Relaxed surfaces of Sn5Se6 (C2/m)

Miller indices refer to the conventional cell with roughly a = 7.2 Å, b = 12.5 Å, c = 7.3 Å, beta = 109.0°. A slab's termination, or an adsorbate's site, needn't be the most stable one. Unless it was free, the lattice is the bulk crystal's, which may come from another functional.

A (10-1) slab with Se2Sn6 beyond the crystal's formula (50 Se and 46 Sn atoms), relaxed in r2SCAN+rVV10:
96
Lattice="8.2594 0 0 0 24.7414 0 0 0 28.8546" pbc="T T F"
Sn 4.167 16.018 7.545
Sn 0.035 16.168 7.545
Se 1.961 14.223 7.591
Se 6.313 14.315 7.629
Sn 0.336 11.947 8.323
Se 4.053 3.741 9.69
Sn 1.901 2.055 9.809
Se 0.033 4.142 9.806
Sn 6.03 1.888 9.858
Sn 1.904 6.143 9.853
Se 4.148 24.648 9.934
Se 0.095 8.288 10.031
Se 4.158 8.443 9.961
Se 4 20.796 10.032
Sn 6.047 22.651 10.046
Sn 2.124 10.172 10.1
Sn 6.105 10.393 10.12
Se 0.002 20.453 10.138
Sn 1.868 22.558 10.088
Se 4.222 12.479 10.233
Se 4.313 16.54 10.153
Sn 1.953 18.528 10.172
Se 8.221 16.481 10.279
Sn 6.16 14.433 10.462
Sn 2.1 14.527 10.521
Se 8.259 12.676 10.809
Sn 4.116 4.045 12.537
Se 2.001 1.99 12.62
Sn 8.178 4.129 12.556
Se 2.032 6.059 12.588
Se 6.236 1.942 12.654
Se 6.242 6.134 12.689
Sn 8.238 8.18 12.773
Sn 4.138 8.279 12.773
Se 2.084 10.31 12.785
Se 2.014 22.739 12.841
Se 6.197 22.736 12.777
Sn 4.056 24.694 12.798
Se 6.218 10.27 12.851
Se 2.047 18.581 12.866
Sn 8.219 20.589 12.888
Sn 4.121 20.693 12.879
Sn 4.121 12.372 13.183
Se 6.264 18.611 13.158
Se 6.206 14.47 13.3
Sn 4.173 16.46 13.304
Sn 8.244 16.501 13.32
Se 2.131 14.517 13.391
Sn 2.026 2.055 15.534
Se 8.139 4.039 15.464
Sn 6.097 2.096 15.551
Se 4.064 4.086 15.555
Sn 6.149 6.184 15.672
Se 4.006 24.687 15.697
Se 4.052 8.286 16.004
Se 8.256 20.559 16.014
Sn 6.149 22.605 15.976
Sn 2.051 22.708 15.967
Se 8.224 24.716 15.988
Se 8.186 8.246 16.069
Sn 6.132 10.277 16.082
Sn 2.032 10.376 16.082
Sn 6.215 18.603 16.057
Se 4.074 20.561 16.078
Se 4.029 12.422 16.166
Se 0.01 16.566 16.235
Se 4.034 16.614 16.2
Se 8.239 12.497 16.266
Sn 2.092 14.427 16.298
Sn 6.154 14.511 16.317
Se 2.012 5.88 18.046
Sn 8.17 4.03 18.334
Sn 4.11 4.123 18.393
Se 2.049 2.075 18.576
Se 6.048 6.077 18.622
Sn 0.058 0.028 18.683
Se 5.957 2.016 18.702
Sn 4.166 8.163 18.734
Se 2.009 22.845 18.716
Sn 8.147 8.384 18.754
Se 1.916 10.268 18.823
Sn 4.223 20.646 18.808
Sn 0.143 20.74 18.767
Se 6.27 22.501 18.822
Se 6.112 10.113 18.894
Se 6.122 18.65 18.92
Sn 0.107 12.413 19.002
Se 1.978 14.414 19.049
Sn 0.11 16.501 19.045
Sn 4.241 16.668 18.997
Se 6.217 14.816 19.165
Sn 1.675 6.609 20.532
Se 3.957 4.241 21.225
Sn 1.976 2.388 21.31
Sn 6.104 2.538 21.31
Se 0.05 4.333 21.264

A (10-1) slab with Se6Sn4 beyond the crystal's formula (24 Se and 19 Sn atoms), relaxed in r2SCAN+rVV10:
43
Lattice="8.2594 0 0 0 12.3707 0 0 0 25.9577" pbc="T T F"
Se 2.759 5.858 7.017
Se 5.983 2.393 7.248
Sn 0.273 4.288 7.214
Se 1.926 2.075 7.355
Sn 3.882 3.727 7.686
Se 8.072 0.077 9.736
Sn 6.23 2.038 9.985
Se 0.007 4.24 9.973
Se 4.06 8.314 9.977
Sn 1.989 10.234 10.011
Sn 6.194 10.354 9.995
Se 4.155 0.169 10.128
Sn 2.131 6.186 10.05
Se 8.246 8.291 10.058
Sn 1.835 1.964 10.165
Se 4.073 4.151 10.241
Sn 4.122 8.358 12.712
Se 6.157 10.364 12.731
Sn 8.251 8.174 12.815
Se 2.074 10.363 12.802
Se 1.991 6.174 12.922
Sn 4.108 0 12.979
Se 6.225 6.197 13.035
Sn 8.224 4.197 13.142
Se 2.059 2.007 13.226
Se 6.143 2.008 13.155
Sn 4.094 4.013 13.246
Se 4.143 8.22 15.716
Sn 6.381 10.407 15.793
Se 4.061 12.202 15.83
Sn 6.227 2.136 15.947
Se 8.229 4.08 15.9
Sn 6.085 6.185 15.908
Sn 2.022 2.017 15.963
Se 4.156 4.057 15.98
Se 8.209 8.131 15.985
Sn 1.986 10.332 15.973
Se 0.144 12.294 16.221
Sn 4.334 8.643 18.271
Se 6.29 10.296 18.602
Sn 7.944 8.083 18.744
Se 2.233 9.977 18.71
Se 5.457 6.512 18.94

A (10-1) slab with Se4 beyond the crystal's formula (52 Se and 40 Sn atoms), relaxed in r2SCAN+rVV10:
92
Lattice="12.3707 0 0 0 16.5188 0 0 0 28.8198" pbc="T T F"
Se 1.18 1.474 7.651
Se 11.191 1.474 7.651
Sn 2.148 6.015 9.916
Sn 10.222 6.015 9.916
Se 4.21 7.915 10.032
Se 8.161 7.915 10.032
Sn 1.921 10.053 10.02
Sn 10.45 10.053 10.02
Se 4.116 12.443 9.995
Se 8.254 12.443 9.995
Sn 6.185 14.255 10.003
Sn 2.089 14.396 9.987
Sn 10.282 14.396 9.987
Se 3.933 0.054 10.14
Se 8.437 0.054 10.14
Se 3.886 3.688 10.14
Se 8.485 3.688 10.14
Sn 6.185 5.968 10.05
Se 0 8.106 10.094
Se 0 12.123 10.055
Sn 1.851 1.758 10.173
Sn 10.52 1.758 10.173
Se 0 3.807 10.325
Se 0 0.096 11.155
Se 2.042 5.92 12.738
Se 10.329 5.92 12.738
Sn 4.068 12.225 12.721
Sn 8.303 12.225 12.721
Sn 4.018 3.954 12.802
Sn 8.352 3.954 12.802
Se 6.185 5.821 12.805
Sn 4.173 8.169 12.755
Sn 8.197 8.169 12.755
Se 2.15 10.135 12.776
Se 10.22 10.135 12.776
Sn 0 12.274 12.849
Se 2.083 14.247 12.795
Se 10.287 14.247 12.795
Se 6.185 14.516 12.76
Sn 4.093 16.372 12.837
Sn 8.277 16.372 12.837
Se 6.185 10.015 12.883
Sn 0 4.043 13.001
Se 6.185 2.002 13.055
Se 2.027 2.082 13.136
Se 10.344 2.082 13.136
Se 4.158 4.167 15.684
Se 8.212 4.167 15.684
Sn 6.185 2.206 15.818
Se 0 4.247 15.765
Se 0 12.753 15.936
Se 0 0.427 16.015
Sn 2.167 2.294 16.018
Sn 10.204 2.294 16.018
Sn 2.092 6.395 15.983
Sn 10.279 6.395 15.983
Se 4.102 8.52 16.025
Se 8.269 8.52 16.025
Sn 6.185 10.494 15.971
Se 4.035 12.633 16.043
Se 8.336 12.633 16.043
Se 4.144 0.328 16.082
Se 8.227 0.328 16.082
Se 0 8.251 16.059
Sn 2.117 10.543 16.098
Sn 10.253 10.543 16.098
Sn 2.012 14.598 16.065
Sn 10.359 14.598 16.065
Se 6.185 6.153 17.665
Se 6.185 2.442 18.495
Sn 4.334 4.49 18.646
Sn 8.036 4.49 18.646
Se 2.3 2.561 18.679
Se 10.071 2.561 18.679
Se 2.252 6.195 18.68
Se 10.119 6.195 18.68
Se 6.185 14.661 18.726
Sn 0 0.28 18.77
Sn 4.097 8.371 18.833
Sn 8.274 8.371 18.833
Sn 0 8.513 18.817
Se 2.069 10.325 18.825
Se 10.302 10.325 18.825
Se 6.185 10.645 18.765
Sn 4.264 12.715 18.8
Sn 8.107 12.715 18.8
Se 1.975 14.853 18.787
Se 10.395 14.853 18.787
Sn 4.037 0.233 18.904
Sn 8.334 0.233 18.904
Se 5.006 4.775 21.169
Se 7.365 4.775 21.169

A (10-1) slab with Se8Sn4 beyond the crystal's formula (44 Se and 34 Sn atoms), relaxed in r2SCAN+rVV10:
78
Lattice="14.8746 0 0 5.7021 13.7382 0 0 0 25.9432" pbc="T T F"
Se 12.238 0.631 7.336
Sn 3.193 2.171 7.304
Se 15.424 2.639 7.375
Se 5.214 11.134 7.41
Se 8.223 13.294 7.352
Sn 20.418 13.717 7.757
Se 10.138 6.977 9.785
Sn 11.919 0.603 9.914
Se 9.257 1.131 10.049
Sn 9.644 3.965 9.989
Sn 13.194 6.386 10.033
Se 13.532 9.149 10.034
Sn 5.044 10.866 9.958
Se 11.129 12.669 9.985
Sn 6.225 1.587 10.099
Se 3.437 2.249 10.061
Sn 15.428 3.003 10.085
Se 12.682 3.284 10.128
Se 6.894 4.661 10.056
Se 15.948 5.747 10.071
Sn 7.488 7.387 10.085
Se 4.485 8.263 10.076
Sn 10.829 9.57 10.123
Sn 8.504 13.188 10.064
Sn 16.578 8.634 10.157
Se 7.812 10.459 10.152
Se 17.286 11.527 10.193
Se 20.498 13.727 10.394
Se 6.253 1.761 12.83
Se 9.736 4.019 12.762
Sn 6.87 4.581 12.78
Se 13.134 6.29 12.82
Sn 9.214 1.191 12.944
Se 7.37 7.501 12.861
Se 16.45 8.656 12.907
Sn 13.647 9.134 12.911
Se 10.77 9.718 12.895
Sn 11.373 12.529 12.948
Sn 12.569 3.453 12.972
Sn 15.924 5.714 12.999
Sn 4.594 8.114 12.995
Sn 7.983 10.322 12.972
Se 5.196 10.925 13.048
Sn 17.194 11.51 13.032
Se 14.391 11.987 13.036
Se 12.005 0.615 13.123
Se 4.011 5.144 13.114
Se 8.597 13.142 13.082
Sn 3.395 2.324 13.163
Se 15.403 2.886 13.181
Se 10.343 6.917 15.549
Se 12.457 3.621 15.815
Sn 4.04 5.318 15.844
Se 13.555 9.116 15.751
Se 8.155 10.184 15.791
Sn 5.137 11.074 15.82
Sn 14.263 12.01 15.786
Sn 11.945 0.519 15.911
Se 9.191 1.158 15.872
Se 3.37 2.244 15.887
Sn 9.711 3.902 15.859
Se 6.827 4.656 15.882
Se 15.882 5.774 15.894
Sn 7.463 7.455 15.879
Se 17.309 11.495 15.909
Se 11.482 12.38 15.867
Sn 8.479 13.256 15.858
Sn 15.495 2.94 15.954
Sn 13.22 6.302 16.03
Se 4.838 7.975 15.958
Sn 10.922 9.777 15.985
Se 5.829 13.666 16.158
Sn 10.423 6.927 18.186
Se 10.752 9.509 18.533
Se 9.715 4.266 18.568
Sn 7.071 4.734 18.639
Se 12.901 6.274 18.607
Se 7.743 7.349 18.591

A (110) slab (18 Se and 15 Sn atoms), relaxed in r2SCAN+rVV10:
33
Lattice="7.1382 0 0 -1.1804 7.0531 0 0 0 31.009" pbc="T T F"
Se -0.223 6.12 7.313
Sn 3.275 0.588 7.698
Se 5.963 2.18 8.214
Sn 0.934 3.936 8.486
Se 3.53 5.639 9.064
Sn 7.031 0.038 9.559
Se 2.29 1.501 10.097
Sn 4.749 3.172 10.504
Se -0.072 4.821 10.899
Sn 2.345 6.448 11.547
Se 5.883 1.025 12.008
Se 3.583 4.225 13.094
Sn 5.886 5.84 13.569
Se 2.377 0.472 14.063
Sn 4.688 2.038 14.527
Se -0.028 3.657 15.052
Sn 2.377 5.259 15.504
Se 4.782 6.861 15.957
Sn 1.246 1.427 16.482
Se 3.557 2.993 16.946
Sn 6.006 4.678 17.44
Se 1.171 6.294 17.915
Se 0.051 2.441 19.001
Sn 2.408 4.07 19.462
Se 4.825 5.697 20.11
Sn 1.184 0.293 20.505
Se 3.643 1.964 20.912
Sn 6.041 3.427 21.45
Se 1.223 4.88 21.945
Sn 3.819 6.582 22.523
Se -0.029 1.285 22.795
Sn 2.658 2.877 23.311
Se 4.976 4.398 23.696

A (31-2) slab (30 Se and 25 Sn atoms), relaxed in r2SCAN+rVV10:
55
Lattice="9.2326 0 0 2.7364 14.6207 0 0 0 24.9137" pbc="T T F"
Sn 9.182 11.807 7.416
Se 9.182 14.61 7.379
Se 9.139 8.675 7.737
Sn 9.249 5.846 7.828
Se 9.187 2.847 8.048
Sn 11.839 14.608 8.1
Se 2.536 11.649 8.277
Se 2.599 5.825 8.408
Sn 2.539 8.657 8.407
Sn 2.667 2.931 8.667
Se 5.648 14.577 9.113
Sn 5.597 6.031 9.444
Se 5.647 8.851 9.394
Sn 5.515 0.103 9.863
Se 5.67 2.859 9.872
Se 8.329 11.714 10.075
Sn 8.241 8.884 10.287
Se 8.265 6.054 10.461
Sn 8.329 2.991 10.599
Se 8.445 0.119 10.776
Sn 11.039 11.75 10.889
Se 1.799 8.888 11.07
Se 2.025 3.068 11.382
Sn 1.969 0.252 11.609
Sn 4.661 9.018 11.937
Se 4.606 11.909 11.93
Se 4.617 6.038 12.037
Sn 4.606 3.211 12.457
Se 4.595 0.384 12.877
Se 7.343 9.133 12.984
Sn 7.288 12.025 12.977
Sn 7.243 6.17 13.304
Se 7.187 3.354 13.531
Se 10.15 12.155 13.844
Sn 10.142 9.293 14.025
Se 10 6.303 14.137
Sn 0.884 3.431 14.314
Se 0.947 0.368 14.452
Sn 3.708 12.159 14.627
Se 3.62 9.329 14.839
Se 3.543 3.563 15.041
Sn 3.698 6.319 15.051
Sn 3.616 0.391 15.47
Se 6.302 12.192 15.519
Se 6.301 6.466 15.801
Sn 6.546 3.491 16.246
Se 6.613 0.597 16.505
Sn 9.41 12.386 16.507
Se 9.413 9.394 16.637
Sn 9.342 6.435 16.814
Se 9.258 3.575 16.866
Sn 9.196 0.576 17.085
Se 2.81 12.368 17.177
Se 2.768 6.433 17.534
Sn 2.767 9.235 17.498

A (041) slab (24 Se and 20 Sn atoms), relaxed in r2SCAN+rVV10:
44
Lattice="7.1262 0 0 -1.1665 14.8475 0 0 0 25.9097" pbc="T T F"
Se 6.156 2.75 7.296
Sn 3.878 4.271 7.907
Se 0.127 9.834 8.231
Sn 4.903 0.571 8.279
Se 1.138 5.741 8.567
Sn 4.799 11.314 8.756
Se 2.6 2.048 8.958
Sn 6.162 7.496 9.037
Se 2.214 12.775 9.612
Sn 0.071 3.489 9.679
Se 3.502 9.101 9.902
Se 4.836 4.891 10.436
Sn 1.199 10.505 10.563
Se 6.027 0.92 10.714
Sn 2.342 6.398 11.02
Se 5.94 11.908 11.206
Sn 3.627 2.565 11.5
Se 0.011 8.12 11.57
Sn 3.478 13.484 11.849
Se 1.301 4.109 12.237
Sn 4.749 9.592 12.368
Se 2.46 0.191 12.811
Se 2.301 11.098 13.099
Sn 0.013 1.697 13.542
Se 3.46 7.18 13.673
Sn 0.117 12.653 14.06
Se 4.751 3.169 14.339
Sn 1.135 8.724 14.41
Se 4.782 14.229 14.703
Sn 2.419 4.891 14.89
Se 5.861 10.369 15.196
Sn 3.562 0.784 15.347
Se -0.074 6.398 15.474
Se 1.26 2.188 16.007
Sn 4.69 7.8 16.23
Se 1.381 13.362 16.297
Sn 5.726 3.793 16.873
Se 2.162 9.241 16.951
Sn 5.923 14.822 17.154
Se 3.623 5.548 17.343
Sn -0.142 10.718 17.631
Se 4.635 1.455 17.679
Sn 0.883 7.018 18.003
Se 5.732 8.539 18.614

A (132) slab (30 Se and 25 Sn atoms), relaxed in r2SCAN+rVV10:
55
Lattice="10.9062 0 0 2.302 12.1334 0 0 0 25.4769" pbc="T T F"
Sn 11.578 10.343 7.419
Se 2.811 11.97 7.801
Se 2.052 8.033 7.871
Se 1.413 3.962 7.959
Sn 3.037 1.671 8.231
Sn 4.42 9.618 8.177
Sn 3.787 5.435 8.254
Se 5.439 3.162 8.734
Se 6.245 7.212 8.94
Se 7.012 11.252 8.899
Sn 6.824 0.748 9.287
Sn 7.618 4.875 9.254
Se 9.504 2.449 10.014
Se 10.822 10.426 10.012
Se 10.178 6.401 10.102
Sn 0.01 0.047 10.471
Sn 11.641 4.12 10.477
Sn 12.376 8.067 10.517
Se 2.352 1.698 10.907
Se 3.934 9.705 10.897
Se 3.081 5.675 10.95
Sn 6.217 11.43 11.415
Sn 5.47 7.329 11.456
Se 6.343 0.929 12.005
Se 7.123 4.982 11.995
Se 7.715 8.924 12.261
Sn 8.612 2.503 12.635
Sn 9.335 6.59 12.738
Sn 10.058 10.678 12.842
Se 10.955 4.257 13.216
Se 10.025 0.118 13.471
Se 11.547 8.199 13.482
Sn 2.294 5.851 14.021
Sn 1.546 1.75 14.062
Se 4.682 7.505 14.527
Se 3.829 3.476 14.58
Se 5.411 11.482 14.57
Sn 5.451 1 15.006
Sn 6.294 5.114 14.96
Sn 7.029 9.061 15
Se 8.491 6.779 15.375
Se 7.848 2.754 15.465
Se 9.166 10.732 15.463
Sn 9.544 0.299 16.19
Sn 11.052 8.306 16.223
Se 1.518 5.969 16.537
Se 0.751 1.928 16.578
Se 2.325 10.018 16.743
Sn 3.976 7.745 17.222
Sn 4.727 11.509 17.246
Sn 3.343 3.562 17.3
Se 6.351 9.218 17.518
Se 5.712 5.147 17.605
Se 4.952 1.211 17.676
Sn 7.091 2.838 18.058

A (20-3) slab (30 Se and 25 Sn atoms), relaxed in r2SCAN+rVV10:
55
Lattice="12.3707 0 0 -6.1854 10.7165 0 0 0 25.4995" pbc="T T F"
Sn 4.14 9.525 7.329
Se -2.045 7.57 7.82
Se 2.162 7.642 7.824
Se 6.165 7.862 7.775
Sn 8.376 5.602 8.239
Sn 4.157 5.627 8.256
Sn -0.089 5.687 8.258
Se 6.211 3.35 8.641
Se 2.201 3.563 8.924
Se 10.244 3.599 8.92
Sn 4.205 1.727 9.381
Sn 8.152 1.698 9.449
Se -4.175 10.183 9.979
Se 0.038 10.183 10.009
Se 4.256 10.226 9.953
Sn -2.133 8.34 10.363
Sn 6.216 8.345 10.433
Sn 2.139 8.32 10.467
Se 0.029 6.339 10.931
Se 4.264 6.364 10.917
Se 8.162 6.391 10.888
Sn -2.036 4.326 11.546
Sn 2.074 4.325 11.487
Se 4.127 2.298 12.091
Se 8.259 2.32 12.132
Se 0.003 2.554 12.249
Sn 2.103 0.318 12.614
Sn 6.185 0.355 12.75
Sn 10.267 0.391 12.886
Se 6.183 8.872 13.25
Se -2.074 9.105 13.367
Se 2.059 9.128 13.409
Sn 4.111 7.1 14.012
Sn 8.221 7.1 13.954
Se -1.977 5.035 14.612
Se 1.921 5.061 14.582
Se 6.156 5.086 14.569
Sn 4.046 3.105 15.033
Sn -0.031 3.081 15.067
Sn 8.318 3.086 15.137
Se 1.929 1.2 15.546
Se 6.148 1.242 15.49
Se 10.36 1.242 15.521
Sn -1.967 9.727 16.05
Sn 1.981 9.698 16.119
Se -4.058 7.826 16.58
Se 3.985 7.863 16.575
Se -0.025 8.075 16.859
Sn 6.274 5.738 17.242
Sn 2.028 5.798 17.244
Sn -2.19 5.823 17.26
Se 0.02 3.564 17.725
Se 4.024 3.784 17.676
Se 8.23 3.856 17.68
Sn 2.046 1.9 18.171

A (13-1) slab (24 Se and 20 Sn atoms), relaxed in r2SCAN+rVV10 with the first 17 atoms held:
44
Lattice="8.2594 0 0 2.0973 10.7027 0 0 0 27.7245" pbc="T T F"
Se 2.131 3.588 12.179
Se 6.128 3.562 12.197
Se 4.168 7.157 12.224
Se 8.242 7.172 12.214
Se 2.114 10.68 12.161
Se 6.188 10.695 12.151
Sn 4.13 4.743 13.838
Sn 2.054 1.199 13.87
Sn 8.259 4.778 13.887
Sn 6.205 8.322 13.854
Sn 2.076 8.357 13.903
Se 2.037 5.943 15.516
Se 6.222 5.928 15.527
Se 8.336 9.538 15.544
Se 4.091 2.42 15.579
Se 8.277 2.405 15.59
Se 4.074 9.512 15.562
Sn 8.269 0.057 7.248
Sn 6.248 3.718 7.328
Sn 8.248 7.131 7.306
Se 1.966 8.434 8.644
Se 6.257 1.274 8.691
Se 1.954 1.17 8.783
Se 4.313 4.787 8.844
Se 6.31 8.213 8.799
Se 8.221 4.847 8.867
Sn 8.311 2.331 10.517
Sn 4.126 2.544 10.503
Sn 6.168 5.939 10.497
Sn 8.223 9.444 10.469
Sn 4.161 9.622 10.518
Sn 0.014 0.016 17.228
Sn 4.049 0.072 17.204
Sn 8.327 7.183 17.169
Sn 2.059 3.455 17.304
Sn 6.137 3.741 17.37
Se 1.994 8.387 18.687
Se 1.989 1.031 18.774
Se 6.228 1.058 18.783
Se 6.355 8.336 18.784
Se 8.159 5.003 18.904
Se 4.261 4.695 19.011
Sn 6.085 6.014 20.339
Sn 8.353 9.445 20.291

A (132) slab (30 Se and 25 Sn atoms), relaxed in r2SCAN+rVV10:
55
Lattice="10.9062 0 0 2.302 12.1334 0 0 0 25.563" pbc="T T F"
Sn 5.466 5.274 7.355
Se 6.684 2.971 7.761
Se 7.702 6.813 7.846
Se 8.525 10.907 7.899
Sn 8.479 0.361 8.347
Sn 10.034 8.656 8.323
Sn 9.236 4.454 8.376
Se 11.113 2.035 8.574
Se 11.635 5.98 8.899
Se 12.424 10.292 8.952
Sn 2.136 3.688 9.453
Sn 3.765 11.951 9.5
Se 4 1.302 10.007
Se 4.73 5.398 10.016
Se 5.505 9.485 9.991
Sn 7.715 11.089 10.431
Sn 6.201 2.994 10.474
Sn 6.96 7.092 10.487
Se 7.779 0.631 11.002
Se 8.483 4.652 11.03
Se 9.363 8.705 10.993
Sn 10.93 6.227 11.504
Sn 11.674 10.365 11.586
Se 1.507 3.865 12.122
Se 2.227 7.942 12.213
Se 3.116 12.008 12.175
Sn 4.616 9.585 12.683
Sn 3.873 5.543 12.782
Sn 3.13 1.501 12.88
Se 5.52 3.144 13.35
Se 6.239 7.221 13.441
Se 6.933 11.211 13.388
Sn 6.979 0.722 13.977
Sn 7.723 4.86 14.059
Se 10.17 6.434 14.533
Se 9.29 2.381 14.57
Se 10.874 10.455 14.561
Sn 0.787 3.994 15.076
Sn 1.545 8.092 15.089
Sn 2.333 12.131 15.132
Se 3.016 5.688 15.547
Se 2.242 1.601 15.572
Se 3.747 9.784 15.556
Sn 5.61 7.398 16.11
Sn 6.283 11.269 16.063
Se 6.229 0.794 16.611
Se 7.018 5.106 16.664
Se 7.54 9.051 16.989
Sn 8.618 2.43 17.24
Sn 9.416 6.632 17.187
Sn 10.174 10.725 17.216
Se 10.128 0.179 17.664
Se 10.951 4.273 17.717
Se 11.969 8.116 17.802
Sn 2.281 5.812 18.208
